Relaxed structures from a DFT study of the aqueous cleavage of the Ge-O bond of GeF3-OGe(OH)3 (a cluster model of GeO2) by HF; 3 further explicit waters

They can include metastable forms and fragments. Learned potentials proposed many of the starting structures.

The reactants' complex (4 F, 2 Ge, 10 H and 7 O atoms, singlet), relaxed in B3LYP-D4 in a continuum of water:
23
pbc="F F F"
O -0.682 1.047 1.107
Ge -1.129 1.232 -0.594
O -2.126 2.643 -0.95
O 0.211 1.302 -1.722
O -2.196 -0.184 -0.93
Ge -1.95 -1.848 -1.266
F -3.121 -2.431 -2.397
F -2.144 -2.853 0.136
F -0.399 -2.248 -1.925
F 1.828 -2.049 0.664
O 2.437 0.297 -0.565
O 1.769 1.957 1.54
O -0.138 -1.475 1.929
H 0.207 1.471 1.311
H -2.93 2.684 -0.404
H 1.043 0.902 -1.35
H 3.27 0.253 -1.059
H -0.879 -2.062 1.708
H 2.295 -0.599 -0.184
H 2.172 1.457 0.792
H 1.899 2.893 1.323
H -0.415 -0.565 1.64
H 0.977 -1.823 1.197

The products' complex (4 F, 2 Ge, 10 H and 7 O atoms, singlet), relaxed in B3LYP-D4 in a continuum of water:
23
pbc="F F F"
O 2.103 -1.07 3.281
Ge 1.143 -0.437 1.941
O -0.475 -1.129 1.99
O 1.217 1.338 2.06
O 1.791 -0.834 0.323
Ge -1.38 -0.43 -2.015
F -0.765 -0.387 -3.707
F -2.745 0.675 -2.399
F -2.329 -1.931 -2.291
F -1.82 -0.402 -0.244
O 0.159 -1.599 -1.558
O -0.164 1.035 -1.633
O -0.51 2.564 0.33
H 1.995 -2.028 3.403
H -0.987 -0.908 1.178
H 1.175 1.664 2.975
H -0.104 -2.508 -1.329
H 0.792 -1.277 -0.837
H 2.541 -0.283 0.043
H -1.41 2.513 0.689
H -0.357 1.669 -0.821
H 0.054 1.578 -2.409
H 0.078 2.186 1.031

An intermediate (4 F, 2 Ge, 10 H and 7 O atoms, singlet), relaxed in B3LYP-D4 in a continuum of water:
23
pbc="F F F"
O -1.504 1.983 -0.722
Ge 0.137 1.772 -0.034
O 0.089 1.606 1.744
O 1.188 3.16 -0.347
O 0.746 0.27 -0.66
Ge -0.006 -1.23 -1.404
F 1.158 -2.347 -0.553
F 1.061 -1.091 -2.855
F -0.87 -2.621 -2.178
F -1.226 -1.373 0.002
O -1.386 -0.088 -2.368
O 1.812 -2.048 2.052
O -0.39 -0.866 2.382
H -1.736 2.904 -0.932
H -0.292 2.366 2.217
H 1.242 3.382 -1.292
H 0.547 -1.332 2.341
H 1.721 -2.182 1.081
H -1.624 0.75 -1.877
H 2.58 -1.466 2.165
H -2.213 -0.564 -2.559
H -0.218 0.127 2.291
H -0.816 -1.113 1.507

An intermediate (4 F, 2 Ge, 10 H and 7 O atoms, singlet), relaxed in B3LYP-D4 in a continuum of water:
23
pbc="F F F"
O -0.999 1.357 -1.509
Ge 0.762 1.194 -1.335
O 1.578 2.713 -0.978
O 1.619 0.562 -2.731
O 0.929 0.067 0.074
Ge 0.867 -1.893 0.004
F 2.575 -1.94 -0.554
F 0.68 -3.678 -0.061
F 0.26 -1.671 -1.696
F 1.332 -1.894 1.742
O -1.035 -1.814 0.566
O -2.175 0.495 0.796
O 0.106 1.161 2.184
H -1.268 2.072 -2.111
H 1.1 3.26 -0.332
H 1.37 -0.369 -2.881
H -0.848 1.028 1.985
H -1.493 -0.905 0.664
H -1.212 -2.31 1.384
H -3.142 0.494 0.868
H -1.95 0.928 -0.061
H 0.282 0.648 2.989
H 0.66 0.498 0.992

An intermediate (4 F, 2 Ge, 10 H and 7 O atoms, singlet), relaxed in B3LYP-D4 in a continuum of water:
23
pbc="F F F"
O 2.3 -0.647 0.574
Ge 1.092 0.237 1.531
O -0.043 -0.967 2.195
O 1.953 1.153 2.772
O 0.015 1.228 0.543
Ge 0.272 1.888 -1.084
F 0.394 3.631 -1.34
F 0.341 0.804 -2.495
F 2.087 1.788 -0.969
F -1.533 2.014 -1.337
O -1.352 -1.979 0.115
O -2.999 -0.153 -0.548
O 0.667 -1.844 -1.438
H 1.359 -1.561 -0.8
H 0.35 -1.563 2.855
H 1.367 1.727 3.294
H -2.51 0.637 -0.869
H -0.951 -1.687 0.986
H -2.028 -1.247 -0.168
H -3.579 -0.418 -1.279
H 2.82 -0.028 0.029
H 0.54 -1.061 -2.006
H -0.563 -1.951 -0.56

An intermediate (4 F, 2 Ge, 10 H and 7 O atoms, singlet), relaxed in B3LYP-D4 in a continuum of water:
23
pbc="F F F"
O -1.816 -0.851 -1.395
Ge -1.349 0.856 -1.275
O -2.838 1.785 -1.155
O -0.246 1.386 -2.535
O -0.448 0.922 0.302
Ge 1.609 0.986 0.697
F 3.354 1.128 1.109
F 1.177 2.487 1.601
F 1.215 0 2.183
F 1.786 1.98 -0.841
O 1.766 -0.573 -0.276
O -0.019 -2.345 -0.17
O -0.548 -2.054 2.31
H -2.181 -1.111 -2.259
H -2.694 2.743 -1.249
H 0.599 1.684 -2.127
H -0.776 -1.921 -0.67
H 2.052 -0.396 -1.186
H 0.752 -1.641 -0.238
H -0.282 -2.336 0.826
H -0.23 -2.76 2.896
H 0.077 -1.306 2.431
H -0.96 1.339 1.019

An intermediate (4 F, 2 Ge, 10 H and 7 O atoms, singlet), relaxed in B3LYP-D4 in a continuum of water:
23
pbc="F F F"
O -0.664 -1.34 -1.137
Ge 0.686 -1.671 -0.001
O 0.878 -3.397 0.298
O 2.174 -1.001 -0.67
O 0.286 -1.025 1.595
Ge 0.317 0.583 2.321
F 0.923 0.022 3.915
F -1.197 1.101 3.07
F 1.743 1.61 2.126
F -0.217 0.056 -3.117
O -0.355 1.537 0.737
O -2.549 0.272 -0.055
O 1.282 1.551 -1.316
H -1.423 -0.865 -0.703
H 1.098 -3.899 -0.505
H 2.042 -0.056 -0.921
H -0.389 -0.539 -2.337
H -1.221 1.156 0.404
H 0.277 1.597 -0.05
H -3.163 0.677 -0.689
H -3.096 -0.024 0.692
H 1.774 2.358 -1.534
H 0.792 1.294 -2.123

An intermediate (4 F, 2 Ge, 10 H and 7 O atoms, singlet), relaxed in B3LYP-D4 in a continuum of water:
23
pbc="F F F"
O 2.653 -1.089 1.592
Ge 1.957 -0.218 0.225
O 3.318 0.727 -0.381
O 1.262 -1.344 -0.985
O 0.558 0.729 0.78
Ge -0.295 1.973 -0.21
F -1.497 2.255 1.122
F 0.197 3.672 -0.099
F 0.935 1.758 -1.562
F -2.297 -2.051 0.418
O -1.577 1.421 -1.356
O -1.204 -1.134 -1.702
O -1.137 -0.904 2.143
H 2.043 -1.747 1.966
H 3.003 1.362 -1.049
H 1.912 -1.858 -1.493
H -0.533 -0.243 1.714
H -1.686 -1.543 -0.914
H -2.46 1.532 -0.963
H -0.21 -1.239 -1.496
H -1.398 -0.135 -1.658
H -1.746 -0.395 2.702
H -1.795 -1.529 1.205
